Relaxed point defects in Li2NiO2 (P-3m1)

Each is one defect in a periodic cell, named by the atoms that it adds and removes. Nearby atoms may have rearranged, and its site needn't be the most stable one. Unless it was free, the lattice is the bulk crystal's, which may come from another functional.

One O vacancy (Li48Ni24O47), relaxed in r2SCANh:
119
Lattice="0 0 -10.0041 0 10.658 -10.0041 9.2301 -5.329 -10.0041" pbc="T T T"
Li 7.655 6.196 -26.829
O 7.686 4.454 -26.178
O 6.161 7.094 -26.178
Ni 7.694 2.673 -25.011
Ni 6.152 5.328 -25.004
O 7.688 6.215 -23.811
Li 7.699 4.437 -23.224
Li 7.692 0.887 -21.806
Li 6.154 3.553 -21.806
Li 4.616 6.218 -21.806
Li 7.684 6.213 -21.792
O 7.687 -0.887 -21.179
O 6.153 1.776 -21.182
O 4.616 4.442 -21.182
O 7.693 4.436 -21.179
O 3.077 7.105 -21.182
O 1.537 9.765 -21.179
Ni 4.619 2.665 -20.011
Ni 7.691 2.661 -20.011
Ni 3.079 5.332 -20.011
Ni 6.148 5.326 -20.008
Ni 4.611 7.994 -20.011
O 7.692 0.891 -18.837
O 6.151 3.552 -18.837
O 4.613 6.215 -18.837
O 7.684 6.213 -18.841
Li 7.683 -0.883 -18.221
Li 6.153 1.776 -18.213
Li 4.608 4.437 -18.21
Li 7.692 4.43 -18.221
Li 3.077 7.105 -18.213
Li 1.538 9.759 -18.221
Li 6.173 -1.788 -16.776
Li 4.617 0.884 -16.794
Li 7.694 0.892 -16.794
Li 3.057 3.541 -16.776
Li 6.149 3.553 -16.794
Li 1.536 6.221 -16.794
Li 4.613 6.213 -16.794
Li 0 8.904 -16.776
O 4.623 -0.893 -16.177
O 7.706 -0.889 -16.174
O 3.069 1.765 -16.174
O 6.153 1.776 -16.177
O 1.524 4.44 -16.174
O 4.607 4.436 -16.177
O 0 7.114 -16.177
O 3.077 7.105 -16.177
Ni 4.623 -2.667 -15.007
Ni 7.768 -2.709 -15.007
Ni 3.078 -0.001 -15
Ni 6.159 -0.006 -15.007
Ni 4.607 2.662 -15.007
Ni 0 5.33 -15
Ni 3.071 5.323 -15.007
Ni 1.536 8.002 -15.007
O 6.156 -1.778 -13.844
O 4.615 0.888 -13.836
O 7.692 0.889 -13.836
O 3.074 3.551 -13.844
O 6.153 3.553 -13.836
O 1.538 6.218 -13.836
O 4.615 6.217 -13.836
O 0 8.885 -13.844
Li 6.154 -3.545 -13.22
Li 4.616 -0.889 -13.22
Li 7.685 -0.892 -13.22
Li 3.076 1.784 -13.22
Li 6.153 1.776 -13.221
Li 1.545 4.436 -13.22
Li 4.614 4.44 -13.22
Li 0 7.107 -13.22
Li 3.077 7.105 -13.221
Li 1.531 9.766 -13.22
Li 3.076 -1.776 -11.802
Li 6.148 -1.773 -11.803
Li 1.546 0.884 -11.788
Li 4.615 0.889 -11.802
Li 0 3.562 -11.788
Li 3.082 3.556 -11.803
Li 1.539 6.216 -11.802
Li 0 8.876 -11.803
O 6.15 -3.55 -11.175
O 4.614 -0.887 -11.178
O 0 1.776 -11.162
O 3.08 1.779 -11.175
O 1.543 4.442 -11.175
O 0 7.104 -11.178
Ni 7.677 -2.656 -10.015
Ni 3.082 -0.003 -10.004
Ni 6.151 0.003 -10.006
Ni 1.553 2.673 -10.015
Ni 0 5.335 -10.004
Ni 1.539 7.99 -10.006
Ni 0 10.641 -10.015
O 3.079 -1.777 -8.833
O 6.153 -1.776 -8.836
O 1.546 0.884 -8.837
O 4.617 0.886 -8.833
O 0 3.561 -8.837
O 3.077 3.553 -8.836
O 1.538 6.22 -8.833
O 0 8.882 -8.836
Li 0 1.776 -8.348
Li 6.144 -3.547 -8.216
Li 4.622 -0.892 -8.205
Li 3.086 1.782 -8.216
Li 1.548 4.446 -8.216
Li 0 7.113 -8.205
Li 3.081 -1.776 -6.79
Li 1.575 0.867 -6.821
Li 0 3.595 -6.821
O 1.544 -0.875 -6.17
Ni 0 0.088 -5.003
Ni 1.462 2.62 -5.003
O 3.077 -1.776 -3.832
O 1.542 0.886 -3.803
O 0 3.557 -3.803
Li 0 1.776 -3.175
